Relaxed structures from a DFT study of interstitial Zn in B4C (Cm)

They can include metastable forms and reference structures, such as a clean host or a free molecule. Learned potentials proposed many of the starting structures, and made any amorphous part.

A periodic cell (B252C63Zn, charge -1, net moment 1 μB), relaxed in r2SCAN:
316
Lattice="1.4589 0 13.2618 -10.6971 -8.391 -4.4211 10.6971 -8.391 4.4211" pbc="T T T"
B -8.304 -9.289 -3.081
B -8.312 -7.489 -3.079
B -5.369 -9.767 -2.141
B -5.371 -7.022 -2.14
B -4.496 -11.189 -1.624
B -8.877 -8.392 -1.636
B -4.497 -5.599 -1.634
B -6.293 -11.188 -1.517
B -6.293 -5.597 -1.518
C -5.241 -8.394 -1.312
B -2.205 -5.607 -0.861
B -2.214 -11.191 -0.838
B -6.587 -8.388 -0.845
C -3.543 -5.604 -0.351
C -3.551 -11.183 -0.332
C -7.928 -8.39 -0.346
C -2.614 -2.808 -0.091
C -2.646 -13.983 -0.02
B -0.01 -11.191 0.011
B -4.372 -8.389 0.009
C -2.64 -8.388 -0.016
B 0.872 -15.338 0.521
B 0.859 -12.624 0.535
B -3.501 -12.548 0.529
B -3.501 -9.824 0.532
B 0.867 -9.758 0.529
B -7.875 -9.748 0.518
B -7.879 -7.029 0.519
B -3.504 -6.95 0.534
B 0.879 -7.038 0.52
B -3.494 -4.232 0.479
B 0.879 -4.159 0.513
B 0.894 -1.435 0.507
B -1.943 -1.884 1.243
B 2.378 -12.093 1.346
B -6.367 -10.282 1.341
B 2.379 -10.29 1.344
B -6.37 -6.494 1.344
B 2.386 -6.492 1.34
B 2.387 -4.692 1.339
B -1.972 -3.707 1.288
B -0.573 -15.879 1.424
B -2.011 -14.9 1.357
B -1.998 -13.093 1.351
B -0.578 -12.098 1.446
B -0.575 -10.279 1.441
B -4.944 -9.295 1.438
B -1.994 -9.284 1.353
B -4.948 -7.478 1.439
B -1.998 -7.48 1.356
B -0.565 -6.505 1.429
B -0.562 -4.693 1.416
B -0.542 -0.91 1.399
B -3.43 -4.202 2.227
B 0.943 -15.362 2.268
B -3.433 -12.567 2.277
B 0.943 -12.61 2.28
B 5.323 -12.57 2.254
B -7.806 -9.762 2.267
B -3.43 -9.809 2.281
B 0.946 -9.768 2.276
B 5.319 -9.804 2.255
B -7.811 -7.017 2.266
B -3.444 -6.95 2.291
B 0.952 -7.018 2.269
B 5.322 -6.961 2.264
B 0.949 -4.174 2.263
B 5.324 -4.219 2.275
B 0.953 -1.422 2.259
B -2.496 -2.753 2.65
B -2.568 -13.997 2.792
B 1.825 -11.188 2.794
B -2.558 -8.383 2.798
B 6.196 -8.38 2.768
B 1.825 -5.592 2.786
B 0.025 -11.188 2.912
B -4.354 -8.386 2.912
B 4.4 -8.383 2.896
B 0.03 -5.598 2.894
C 1.07 -13.99 3.098
C -3.295 -11.187 3.103
C 5.453 -11.19 3.054
C -7.675 -8.393 3.097
C 1.081 -8.389 3.097
C -3.354 -5.562 3.126
C 5.454 -5.592 3.099
C 1.092 -2.798 3.086
B 8.501 -8.35 3.533
B -0.248 -2.802 3.545
B -0.274 -13.985 3.574
B -4.639 -11.193 3.574
B 4.119 -11.183 3.562
B -9.017 -8.382 3.57
B -0.259 -8.41 3.573
B 4.114 -5.599 3.58
B -4.706 -5.518 3.672
C 7.163 -8.353 4.03
C -1.612 -13.986 4.08
C -5.979 -11.183 4.073
C 2.784 -11.185 4.08
C -1.598 -8.405 4.081
C -6.052 -5.657 4.106
C 2.771 -5.59 4.076
C -1.577 -2.781 4.065
B 6.351 -11.18 4.343
B 1.946 -13.985 4.415
C 3.682 -13.987 4.394
B -2.426 -11.191 4.425
C -0.693 -11.193 4.402
B -6.81 -8.408 4.425
C -5.073 -8.404 4.403
B 1.953 -8.39 4.418
C 3.681 -8.374 4.39
B -2.424 -5.63 4.43
C -0.688 -5.614 4.391
B 6.321 -5.591 4.425
B 1.953 -2.796 4.415
C 3.685 -2.793 4.394
B 7.248 -9.732 4.841
B -1.556 -12.629 4.948
B 2.825 -12.548 4.943
B -5.929 -9.836 4.943
B 2.838 -9.821 4.947
B -1.545 -7.057 4.948
B 2.82 -6.95 4.942
B 2.827 -4.231 4.94
B -1.548 -9.762 4.95
B -5.943 -6.988 4.953
B 7.188 -7.027 4.952
B -1.501 -4.21 4.959
B 5.795 -10.226 5.703
B 4.352 -9.261 5.748
B -0.054 -15.879 5.752
B 1.371 -14.892 5.842
B 1.379 -13.075 5.846
B 4.333 -13.081 5.76
B -0.042 -12.093 5.765
B 5.757 -12.073 5.784
B -0.035 -10.293 5.768
B -4.421 -9.304 5.767
B -4.426 -7.508 5.772
B 1.384 -7.489 5.848
B 4.33 -7.473 5.766
B -0.03 -6.514 5.762
B -0.02 -4.71 5.774
B 1.387 -3.704 5.848
B 4.334 -3.691 5.761
B 1.376 -1.886 5.844
B -0.045 -0.893 5.76
B -2.996 -12.094 5.859
B -2.993 -10.284 5.859
B -7.375 -9.317 5.853
B 1.391 -9.305 5.85
B -7.381 -7.505 5.865
B -2.981 -6.546 5.867
B 5.746 -6.496 5.857
B 5.751 -4.682 5.854
B -2.992 -4.773 5.966
B 7.365 -9.697 6.554
B -1.477 -12.613 6.695
B 2.898 -12.557 6.693
B -5.858 -9.825 6.695
B -1.472 -9.778 6.699
B 2.918 -9.812 6.698
B -5.864 -6.996 6.702
B -1.454 -7.046 6.7
B 2.892 -6.964 6.691
B 7.229 -7.043 6.723
B -1.457 -4.197 6.711
B 2.898 -4.215 6.688
B 6.328 -11.04 7.112
B 3.755 -13.994 7.215
B -0.588 -11.195 7.217
B -4.984 -8.408 7.214
B 3.777 -8.364 7.234
B -0.579 -5.618 7.219
B 3.769 -2.792 7.206
B 1.963 -13.981 7.315
B -2.393 -11.193 7.33
B -6.779 -8.408 7.323
B 1.977 -8.398 7.319
B 10.717 -8.396 7.311
B 6.335 -5.6 7.331
B 1.973 -2.795 7.314
B -2.361 -5.643 7.358
C -1.355 -13.989 7.514
C -5.719 -11.184 7.531
C 3.053 -11.191 7.519
C -1.343 -8.408 7.526
C 7.289 -8.423 7.498
C 3.029 -5.58 7.515
C -1.369 -2.808 7.511
C -5.757 -5.67 7.571
B -2.689 -8.408 8
B 1.696 -5.609 8.002
B 1.735 -11.192 8.06
B 5.918 -8.87 8.082
C 5.679 -10.373 8.415
C 0.363 -11.194 8.506
C -4.029 -8.4 8.502
C 0.359 -5.61 8.508
C 4.627 -8.257 8.566
B -0.489 -13.988 8.838
C 1.244 -13.99 8.814
B -4.852 -11.185 8.846
C -3.119 -11.188 8.823
B 4.054 -11.196 8.782
B -9.22 -8.388 8.826
C -7.492 -8.389 8.812
B -0.476 -8.402 8.848
C 1.255 -8.397 8.82
B 8.199 -8.395 8.805
C 9.982 -8.386 8.798
B -4.858 -5.617 8.849
C -3.115 -5.614 8.824
C 5.619 -5.572 8.825
B -0.488 -2.801 8.828
C 1.248 -2.8 8.8
Zn 7.201 -11.591 8.924
B 3.881 -5.554 8.853
B 9.122 -6.965 9.348
B 0.39 -1.362 9.349
B 0.387 -15.422 9.361
B 4.751 -12.687 9.426
B -3.982 -12.622 9.368
B 0.385 -12.553 9.365
B -3.978 -9.755 9.371
B 0.39 -9.836 9.371
B 9.152 -9.784 9.358
B 4.586 -9.605 9.397
B -3.982 -7.044 9.373
B 0.396 -6.967 9.372
B 4.746 -6.962 9.36
B -3.984 -4.169 9.354
B 0.396 -4.239 9.351
B 4.765 -4.139 9.37
B 1.895 -14.892 10.188
B 1.887 -13.089 10.187
B -2.476 -12.09 10.19
B -2.474 -10.289 10.194
B 6.247 -10.263 10.191
B 1.899 -9.31 10.19
B 1.905 -7.494 10.19
B -2.475 -6.506 10.192
B 6.264 -6.477 10.184
B -2.474 -4.705 10.18
B 6.273 -4.681 10.191
B 1.9 -3.691 10.173
B 1.897 -1.901 10.171
B -1.061 -14.897 10.268
B -1.059 -13.08 10.272
B 3.304 -12.134 10.291
B -5.424 -10.277 10.276
B 3.292 -10.331 10.26
B -1.053 -9.303 10.28
B 7.688 -9.283 10.303
B -1.052 -7.49 10.278
B 7.682 -7.474 10.262
B -5.426 -6.513 10.282
B 3.313 -6.468 10.286
B 3.32 -4.659 10.283
B -1.049 -3.714 10.255
B -1.055 -1.889 10.256
B 6.198 -12.301 10.404
B 0.456 -15.409 11.11
B 0.453 -12.566 11.114
B 0.459 -9.819 11.12
B 4.831 -9.769 11.109
B 9.214 -9.812 11.108
B 0.466 -6.977 11.116
B 4.83 -6.996 11.112
B 9.209 -6.967 11.101
B 0.471 -4.225 11.095
B 4.837 -4.158 11.12
B 0.466 -1.377 11.097
B 4.75 -12.678 11.175
B 1.323 -13.988 11.634
B 1.34 -8.4 11.635
B 10.088 -8.388 11.624
B 5.708 -5.582 11.633
B 1.34 -2.799 11.614
B -0.469 -13.987 11.747
B 5.67 -11.222 11.662
B 8.292 -8.382 11.739
B 3.914 -5.581 11.747
B -0.446 -2.811 11.706
B 3.891 -11.219 11.763
B -0.458 -8.395 11.751
C 0.585 -11.193 11.947
C 4.961 -8.378 11.937
C 0.598 -5.594 11.932
B 3.597 -13.961 12.422
B 7.977 -11.184 12.406
B 3.62 -8.406 12.401
B 7.997 -5.593 12.407
B 3.63 -2.803 12.403
C 2.258 -13.979 12.93
C 6.648 -11.18 12.934
C 2.287 -8.399 12.926
C 11.036 -8.389 12.912
C 6.661 -5.585 12.921
C 2.289 -2.8 12.907
C 3.179 -11.192 13.243
C 7.565 -8.383 13.226
C 3.197 -5.593 13.236
B 5.827 -8.381 13.253
B 1.468 -5.601 13.254
B 6.704 -9.817 13.779
B 6.705 -6.948 13.777
B 8.216 -9.284 14.591
B 8.213 -7.486 14.59
B 5.266 -13.086 14.689
B 5.26 -9.293 14.687
B 5.265 -7.476 14.689
B 5.27 -3.704 14.694
C 11.308 -8.399 16.348

A periodic cell (B252C63Zn, charge +1, net moment 1 μB), relaxed in r2SCAN with forces of up to 0.11 eV/Å left:
316
Lattice="1.4589 0 13.2618 -10.6971 -8.391 -4.4211 10.6971 -8.391 4.4211" pbc="T T T"
B -8.297 -9.166 -3.1
B -8.328 -7.426 -3.063
B -5.301 -9.752 -2.138
B -5.375 -7.013 -2.148
B -4.438 -11.188 -1.626
B -8.89 -8.351 -1.623
B -4.501 -5.593 -1.631
B -6.23 -11.187 -1.505
B -6.295 -5.588 -1.517
C -5.232 -8.388 -1.315
B -2.232 -5.598 -0.862
B -2.188 -11.188 -0.845
B -6.576 -8.371 -0.834
C -3.522 -11.188 -0.327
C -7.926 -8.386 -0.349
C -3.56 -5.594 -0.335
B -0.038 -16.747 -0.008
C -2.64 -13.981 -0.023
B -4.368 -8.39 0.008
C -2.64 -8.396 -0.023
B -0.04 -5.629 -0.006
C -2.653 -2.797 -0.029
B 0.865 -15.322 0.516
B 0.874 -12.62 0.522
B -3.497 -12.547 0.531
B -3.498 -9.829 0.531
B 0.875 -9.756 0.521
B -7.875 -9.746 0.523
B 0.863 -7.054 0.517
B -7.877 -7.023 0.525
B -3.503 -6.955 0.525
B -3.514 -4.233 0.524
B 0.784 -4.193 0.492
B 0.788 -1.4 0.491
B -2.002 -14.872 1.344
B -1.993 -13.08 1.348
B 2.383 -12.088 1.343
B -6.366 -10.286 1.342
B 2.384 -10.289 1.342
B -1.994 -9.297 1.349
B -2.002 -7.505 1.343
B -6.367 -6.496 1.342
B 2.399 -4.821 1.319
B -2.011 -3.7 1.344
B -2.01 -1.895 1.343
B -0.586 -15.838 1.432
B -0.57 -12.096 1.431
B -0.57 -10.28 1.431
B -4.944 -9.302 1.436
B -4.946 -7.484 1.435
B 2.368 -6.56 1.359
B -0.587 -6.539 1.434
B -0.613 -4.721 1.434
B -0.612 -0.875 1.432
Zn 2.222 -2.798 1.505
B 0.925 -15.326 2.278
B -3.429 -12.56 2.279
B 0.946 -12.604 2.272
B 5.324 -12.56 2.272
B -7.802 -9.763 2.273
B -3.431 -9.816 2.279
B 0.946 -9.772 2.271
B 5.323 -9.816 2.273
B 0.924 -7.051 2.279
B -7.805 -7.017 2.273
B -3.431 -6.971 2.274
B 5.323 -6.972 2.273
B -3.441 -4.221 2.275
B 0.866 -4.248 2.3
B 5.395 -4.232 2.285
B 0.866 -1.345 2.3
B -2.558 -13.983 2.794
B 1.823 -11.188 2.789
B -2.558 -8.394 2.793
B 6.196 -8.393 2.79
B 1.808 -5.635 2.798
B -2.572 -2.797 2.787
B 0.024 -11.188 2.899
B -4.353 -8.392 2.907
B 4.402 -8.396 2.904
B -0.005 -5.636 2.916
C 1.069 -13.968 3.106
C -3.302 -11.188 3.104
C 5.449 -11.188 3.099
C -7.676 -8.392 3.099
C 1.069 -8.409 3.107
C -3.304 -5.596 3.099
C 5.465 -5.597 3.106
C 1.041 -2.796 3.141
B -0.273 -13.962 3.586
B -4.644 -11.188 3.584
B 4.106 -11.188 3.574
B -9.018 -8.388 3.58
B -0.274 -8.413 3.585
B 8.465 -8.387 3.559
B -4.647 -5.599 3.578
B 4.121 -5.614 3.587
B -0.311 -2.798 3.59
C -1.612 -13.984 4.084
C -5.985 -11.188 4.08
C 2.769 -11.188 4.081
C -1.613 -8.393 4.083
C 7.137 -8.392 4.086
C -5.984 -5.595 4.082
C 2.771 -5.6 4.072
C -1.636 -2.798 4.087
B 1.947 -13.979 4.421
C 3.68 -13.982 4.395
B -2.427 -11.188 4.42
C -0.692 -11.189 4.391
B 6.313 -11.187 4.422
B -6.807 -8.396 4.423
C -5.074 -8.394 4.397
B 1.947 -8.396 4.421
C 3.68 -8.395 4.395
B -2.44 -5.599 4.423
C -0.709 -5.609 4.401
B 6.33 -5.595 4.429
C 3.691 -2.798 4.393
B 1.947 -2.797 4.45
B -1.555 -12.621 4.943
B 2.821 -12.547 4.945
B -1.553 -9.755 4.942
B 2.819 -9.829 4.946
B 7.184 -9.752 4.945
B -5.933 -6.958 4.942
B -1.566 -7.037 4.948
B 2.822 -6.962 4.945
B 7.193 -7.03 4.948
B -1.566 -4.165 4.948
B 2.82 -4.24 4.944
B -5.934 -9.832 4.951
B -0.049 -15.878 5.763
B 4.328 -13.086 5.763
B -0.04 -12.088 5.757
B -0.039 -10.288 5.757
B -4.425 -9.294 5.767
B 4.327 -9.291 5.763
B -4.427 -7.494 5.765
B 4.331 -7.49 5.763
B -0.05 -6.499 5.764
B -0.051 -4.697 5.762
B 4.331 -3.7 5.763
B -0.052 -0.898 5.762
B 1.375 -14.892 5.852
B 1.379 -13.075 5.853
B -2.997 -12.097 5.853
B 5.743 -12.097 5.854
B -2.996 -10.279 5.853
B 5.743 -10.279 5.855
B -7.381 -9.307 5.857
B 1.378 -9.301 5.852
B -7.377 -7.485 5.851
B 1.375 -7.484 5.852
B -3.006 -6.508 5.855
B 5.751 -6.5 5.857
B -3.006 -4.691 5.857
B 5.754 -4.683 5.857
B 1.373 -3.709 5.857
B 1.374 -1.885 5.858
B -1.473 -12.609 6.688
B 2.896 -12.563 6.693
B -5.862 -9.825 6.703
B -1.472 -9.766 6.686
B 2.894 -9.813 6.694
B 7.257 -9.764 6.695
B -5.862 -6.969 6.692
B -1.484 -7.019 6.694
B 2.894 -6.967 6.693
B 7.265 -7.014 6.696
B -1.486 -4.175 6.692
B 2.893 -4.222 6.695
B 3.769 -13.986 7.21
B -0.593 -11.188 7.202
B -4.987 -8.394 7.211
B 3.769 -8.39 7.21
B -0.609 -5.597 7.209
B 3.767 -2.797 7.211
B 1.974 -13.985 7.323
B -2.378 -11.187 7.315
B 6.334 -11.188 7.324
B -6.787 -8.39 7.315
B 1.974 -8.39 7.323
B 10.691 -8.348 7.336
B -2.408 -5.597 7.325
B 6.345 -5.592 7.329
B 1.969 -2.796 7.326
C -1.339 -13.981 7.515
C -5.723 -11.186 7.537
C 3.029 -11.188 7.516
C -1.339 -8.396 7.515
C 7.393 -8.389 7.52
C -5.729 -5.594 7.517
C 3.022 -5.593 7.521
C -1.357 -2.797 7.509
B 1.688 -11.188 7.993
B -2.684 -8.373 7.974
B 6.05 -8.387 7.999
B 1.679 -5.597 8.001
C 0.35 -11.188 8.497
C -4.018 -8.38 8.493
C 4.713 -8.389 8.503
C 0.338 -5.595 8.498
B -0.476 -13.984 8.838
C 1.255 -13.987 8.813
B -4.767 -11.187 8.801
C -3.068 -11.189 8.809
B 3.892 -11.188 8.841
C 5.623 -11.189 8.816
C -7.525 -8.372 8.805
B -0.476 -8.392 8.838
C 1.254 -8.391 8.813
B 8.257 -8.386 8.844
C 9.989 -8.378 8.822
B -4.861 -5.588 8.837
C -3.129 -5.593 8.816
B 3.89 -5.588 8.845
C 5.622 -5.591 8.819
B -0.494 -2.797 8.834
C 1.241 -2.797 8.813
B -3.92 -12.637 9.345
B -3.918 -9.739 9.344
B 0.391 -15.421 9.362
B 4.763 -12.625 9.365
B 0.402 -12.549 9.359
B 0.4 -9.827 9.36
B 4.765 -9.752 9.364
B 9.13 -9.82 9.37
B -3.988 -7.026 9.364
B 0.392 -6.955 9.361
B 4.763 -7.027 9.365
B 9.134 -6.949 9.368
B -3.988 -4.155 9.364
B 0.38 -4.233 9.358
B 4.763 -4.152 9.372
B 0.38 -1.36 9.358
B 1.901 -14.887 10.182
B 1.906 -13.087 10.179
B -2.422 -12.085 10.188
B 6.273 -12.089 10.184
B -2.421 -10.293 10.187
B 6.274 -10.288 10.183
B 1.906 -9.29 10.179
B 1.902 -7.489 10.181
B -2.478 -6.495 10.184
B 6.27 -6.491 10.185
B -2.483 -4.694 10.18
B 6.273 -4.691 10.189
B 1.888 -3.696 10.185
B 1.888 -1.897 10.185
B -1.053 -14.89 10.27
B -1.03 -13.076 10.273
B 3.323 -12.097 10.273
B 3.324 -10.278 10.274
B -5.288 -10.2 10.266
B -1.03 -9.299 10.273
B 7.69 -9.294 10.277
B -1.052 -7.486 10.27
B 7.692 -7.476 10.276
B -5.43 -6.484 10.273
B 3.32 -6.5 10.273
B 3.316 -4.678 10.28
B -1.07 -3.706 10.261
B -1.07 -1.888 10.262
B 0.459 -15.402 11.109
B 0.476 -12.561 11.108
B 4.838 -12.609 11.113
B 0.475 -9.814 11.109
B 4.84 -9.766 11.112
B 9.209 -9.811 11.114
B 0.46 -6.974 11.107
B 4.835 -7.016 11.113
B 9.215 -6.966 11.114
B 0.441 -4.222 11.104
B 4.836 -4.16 11.125
B 0.441 -1.372 11.104
B 1.341 -13.982 11.625
B 5.714 -11.188 11.63
B 1.341 -8.394 11.625
B 10.087 -8.389 11.63
B 5.711 -5.592 11.632
B 1.291 -2.797 11.611
B -0.454 -13.98 11.744
B 3.917 -11.187 11.745
B -0.454 -8.394 11.744
B 8.289 -8.387 11.746
B 3.912 -5.595 11.737
B -0.487 -2.797 11.728
C 0.607 -11.188 11.93
C 4.968 -8.391 11.938
C 0.571 -5.601 11.931
B 3.624 -13.973 12.403
B 7.999 -11.188 12.414
B 3.623 -8.403 12.403
B 8.014 -5.613 12.395
B 3.643 -2.801 12.557
C 2.286 -13.976 12.916
C 6.662 -11.188 12.921
C 2.286 -8.4 12.916
C 11.035 -8.39 12.919
C 6.679 -5.605 12.914
C 2.207 -2.797 12.898
C 3.195 -11.189 13.237
C 7.567 -8.394 13.238
C 3.17 -5.615 13.226
B 1.462 -11.188 13.259
B 5.835 -8.396 13.259
B 6.707 -9.831 13.786
B 6.71 -6.96 13.785
B 8.213 -9.292 14.602
B 8.22 -7.491 14.605
B 5.267 -13.068 14.694
B 5.266 -9.308 14.694
B 5.267 -7.501 14.696
B 5.408 -3.785 14.687
C 11.268 -8.384 16.352

A periodic cell (B96C24Zn, charge +2), relaxed in r2SCAN with forces of up to 0.24 eV/Å left:
121
Lattice="-4.8622 0 8.8409 -8.7521 -5.594 -0.0004 8.7521 -5.594 0.0004" pbc="T T T"
B 0.016 -0.029 0
B 0.888 -9.781 0.523
B 0.893 -7.064 0.514
B -3.494 -6.989 0.519
B 5.266 -6.978 0.512
B -3.493 -4.257 0.52
B 5.267 -4.266 0.511
B 0.892 -4.18 0.513
B 0.89 -1.463 0.523
B -1.974 -9.322 1.329
B -1.976 -7.521 1.322
B -6.353 -6.526 1.334
B 2.4 -6.524 1.332
B -6.354 -4.722 1.331
B 2.4 -4.721 1.33
B -1.977 -3.727 1.324
B -1.974 -1.925 1.329
B -0.554 -10.305 1.425
B -4.932 -7.513 1.426
B 3.824 -7.507 1.419
B -0.552 -6.528 1.417
B -0.552 -4.714 1.415
B -4.933 -3.728 1.429
B 3.825 -3.734 1.422
B -0.554 -0.936 1.429
B -3.412 -7 2.261
B 0.962 -7.043 2.259
B -7.791 -4.194 2.268
B -3.412 -4.244 2.261
B 0.96 -4.201 2.258
B 5.347 -4.25 2.254
B 0.961 -1.453 2.268
B -3.406 -1.4 2.255
B -2.533 -8.418 2.773
B -6.917 -5.62 2.762
B 1.832 -5.62 2.776
B -2.535 -2.826 2.774
B -4.319 -8.434 2.886
B -8.722 -5.62 2.892
B 0.039 -5.622 2.893
B -4.322 -2.811 2.887
C 1.099 -8.414 3.089
C -3.248 -5.623 3.077
C 5.467 -5.621 3.076
C 1.098 -2.826 3.091
B -0.254 -8.406 3.545
B -4.585 -5.621 3.529
B 4.117 -5.622 3.521
B -0.256 -2.838 3.544
C -5.93 -5.618 4.032
C -1.59 -8.415 4.063
C 2.791 -5.622 4.057
C -1.592 -2.829 4.063
C -5.028 -8.464 4.378
B 1.975 -8.379 4.396
C -9.494 -5.623 4.369
B -2.403 -5.623 4.41
C -0.678 -5.622 4.383
B 1.973 -2.87 4.394
C -5.035 -2.78 4.377
B -2.443 -0.031 4.404
B -1.585 -9.763 4.923
B -5.819 -7.078 4.892
B -1.535 -7.059 4.933
B 2.849 -6.958 4.929
B 2.853 -4.286 4.928
B -5.818 -4.173 4.89
B -1.535 -4.186 4.933
B -1.582 -1.483 4.923
Zn -7.119 -5.623 5.673
B -2.998 -10.314 5.846
B -4.402 -9.343 5.759
B -7.364 -7.628 5.849
B -4.366 -7.549 5.768
B 1.401 -7.461 5.839
B -8.89 -6.57 5.767
B -2.968 -6.531 5.843
B -0.034 -6.515 5.753
B -8.892 -4.679 5.765
B -2.969 -4.713 5.841
B -0.033 -4.732 5.751
B 1.402 -3.782 5.84
B -4.369 -3.701 5.768
B -4.402 -1.905 5.757
B -2.998 -0.93 5.848
B -7.364 -3.615 5.852
B -1.509 -9.782 6.705
B -5.799 -7.047 6.712
B -1.462 -7.044 6.682
B 2.917 -4.267 6.688
B -5.8 -4.198 6.71
B -1.463 -4.2 6.683
B -1.508 -1.461 6.705
B -5.835 -1.382 6.688
B -4.946 -8.452 7.213
B -9.389 -5.621 7.228
B -0.589 -5.621 7.201
B -4.949 -2.792 7.213
B -6.753 -8.449 7.328
B -11.17 -5.622 7.327
B -2.381 -5.623 7.313
B -6.751 -2.795 7.329
C -1.343 -8.412 7.515
C -5.74 -5.622 7.525
C 3.039 -5.621 7.522
C -1.344 -2.832 7.513
B -2.677 -8.403 8.015
B 1.696 -5.621 8.007
B -2.677 -2.839 8.014
B -7.026 -5.619 8.209
C -4.019 -8.427 8.503
C -8.423 -5.622 8.497
C 0.353 -5.622 8.491
C -4.02 -2.816 8.502
C -7.489 -8.429 8.803
C -11.876 -5.621 8.813
B -4.817 -5.623 8.83
C -3.103 -5.621 8.801
B -9.219 -2.823 8.829
C -7.489 -2.814 8.804
B -0.468 -2.83 8.828

A periodic cell (B96C24Zn, charge +2), relaxed in r2SCAN with forces of up to 0.19 eV/Å left:
121
Lattice="-4.8622 0 8.8409 -8.7521 -5.594 -0.0004 8.7521 -5.594 0.0004" pbc="T T T"
B 4.303 -8.392 0.001
Zn -0.716 -2.795 0.393
B 0.874 -9.741 0.52
B -3.493 -6.954 0.525
B 0.875 -7.041 0.518
B 5.197 -6.939 0.525
B -3.552 -4.248 0.523
B 0.975 -4.207 0.499
B 5.261 -4.234 0.526
B 0.978 -1.387 0.499
B -1.989 -9.292 1.347
B -1.988 -7.493 1.344
B -6.38 -4.689 1.348
B -0.57 -10.271 1.421
B -4.931 -7.483 1.427
B 3.77 -7.482 1.439
B -6.335 -6.483 1.36
B -0.57 -6.508 1.423
B 2.371 -6.503 1.35
B -0.551 -4.717 1.439
B 2.417 -4.708 1.358
B -2.111 -3.76 1.444
B -4.982 -3.702 1.44
B 3.82 -3.702 1.43
B -2.113 -1.837 1.443
B -0.552 -0.872 1.442
B 0.939 -9.763 2.272
B -3.426 -6.971 2.272
B 0.939 -7.017 2.27
B 5.252 -6.949 2.307
B -3.5 -4.237 2.305
B 0.97 -4.172 2.276
B 5.326 -4.216 2.272
B 0.97 -1.42 2.275
B -2.55 -8.39 2.791
B -6.928 -5.588 2.792
B 1.823 -5.598 2.792
B -2.613 -2.796 2.838
B -4.347 -8.391 2.902
B -8.722 -5.593 2.908
B 0.03 -5.593 2.908
B -4.396 -2.797 2.914
C 1.059 -8.39 3.093
C -3.317 -5.606 3.11
C 5.434 -5.58 3.111
C 1.071 -2.796 3.094
B -0.281 -8.39 3.582
B -4.654 -5.63 3.598
B 4.097 -5.556 3.599
B -0.258 -2.797 3.631
C -1.616 -8.391 4.085
C -5.997 -5.595 4.082
C 2.754 -5.592 4.083
C -1.617 -2.797 4.08
C -5.074 -8.391 4.391
B 1.93 -8.393 4.41
C -9.452 -5.59 4.387
B -2.429 -5.597 4.415
C -0.699 -5.596 4.387
C -5.102 -2.797 4.385
B 1.951 -2.799 4.417
B -2.43 0 4.416
B -1.562 -9.75 4.941
B -5.939 -6.956 4.944
B -1.561 -7.034 4.94
B 2.807 -6.95 4.93
B -5.944 -4.239 4.929
B -1.554 -4.163 4.937
B 2.814 -4.233 4.945
B -1.552 -1.432 4.937
B -8.794 -6.491 5.75
B -0.042 -4.7 5.749
B -4.428 -3.71 5.73
B -4.428 -1.889 5.728
B -4.426 -9.295 5.763
B -7.379 -7.482 5.849
B -4.425 -7.492 5.76
B 1.368 -7.474 5.836
B -0.052 -6.496 5.757
B -8.804 -4.696 5.754
B -2.997 -4.681 5.845
B -7.385 -3.712 5.837
B -2.998 -0.91 5.848
B -3.001 -10.282 5.85
B -3.001 -6.498 5.852
B 1.372 -3.703 5.852
B -1.484 -9.765 6.685
B -5.864 -6.971 6.689
B -1.484 -7.015 6.684
B 2.89 -6.955 6.671
B -5.861 -4.232 6.669
B -1.47 -4.174 6.681
B 2.888 -4.217 6.689
B -1.47 -1.418 6.679
B -4.95 -2.798 7.133
B -4.991 -8.39 7.209
B -9.359 -5.591 7.203
B -0.607 -5.595 7.204
B -6.783 -8.391 7.327
B -11.148 -5.59 7.318
B -2.397 -5.598 7.319
B -6.824 -2.797 7.278
C -1.378 -8.39 7.503
C -5.733 -5.589 7.513
C 3.02 -5.598 7.514
C -1.236 -2.796 7.479
B -2.581 -2.797 7.856
B -2.728 -8.389 7.955
B -7.085 -5.626 7.974
B 1.668 -5.56 7.975
C -3.885 -2.797 8.419
C -4.047 -8.391 8.501
C -8.418 -5.594 8.499
C 0.334 -5.592 8.5
B -4.853 -11.168 8.824
B -9.207 -8.392 8.84
C -7.488 -8.391 8.823
C -11.865 -5.569 8.807
B -4.853 -5.616 8.823
C -3.113 -5.617 8.807
C -7.637 -2.796 8.784
